Relaxed crystal structures

GdAl3 (P63/mmc), relaxed in r2SCAN:
{"group": "P6_3/mmc", "cell": {"a": 6.339, "c": 4.577}, "sites": [["Gd", "2c", "1/3", "2/3", 0.25], ["Al", "6h", 0.856, 0.712, 0.25]]}

Fe4Al3 (P1), relaxed in r2SCAN:
{"group": "P1", "cell": {"a": 5.173, "b": 5.984, "c": 6.438, "alpha": 112.2, "beta": 93.05, "gamma": 103.3}, "sites": [["Fe", "1a", 0, 0, 0], ["Fe", "1a", 0.0435, 0.284, 0.4286], ["Fe", "1a", 0.1228, 0.5697, 0.8607], ["Fe", "1a", 0.2536, 0.1435, 0.724], ["Fe", "1a", 0.3873, 0.7194, 0.5897], ["Fe", "1a", 0.5264, 0.2834, 0.4425], ["Fe", "1a", 0.7095, 0.8568, 0.2865], ["Fe", "1a", 0.8556, 0.4307, 0.1416], ["Al", "1a", 0.2014, 0.8643, 0.2947], ["Al", "1a", 0.3508, 0.4366, 0.1641], ["Al", "1a", 0.5011, 0.0103, 0.0156], ["Al", "1a", 0.6228, 0.5716, 0.8654], ["Al", "1a", 0.7599, 0.137, 0.707], ["Al", "1a", 0.8897, 0.6991, 0.5672]]}

Fe5Al6 (Immm), relaxed in r2SCAN:
{"group": "Immm", "cell": {"a": 3.947, "b": 6.46, "c": 11.449}, "sites": [["Fe", "2a", 0, 0, 0], ["Fe", "4i", 0, 0, 0.3117], ["Fe", "4j", 0.5, 0, 0.1483], ["Al", "4h", 0, 0.2058, 0.5], ["Al", "8l", 0, 0.2752, 0.1626]]}

Fe5Al6 (I4/mmm), relaxed in r2SCAN:
{"group": "I4/mmm", "cell": {"a": 2.984, "c": 30.447}, "sites": [["Fe", "2a", 0, 0, 0], ["Fe", "4e", 0, 0, 0.0885], ["Fe", "4e", 0, 0, 0.1817], ["Al", "4e", 0, 0, 0.4545], ["Al", "4e", 0, 0, 0.3636], ["Al", "4e", 0, 0, 0.277]]}
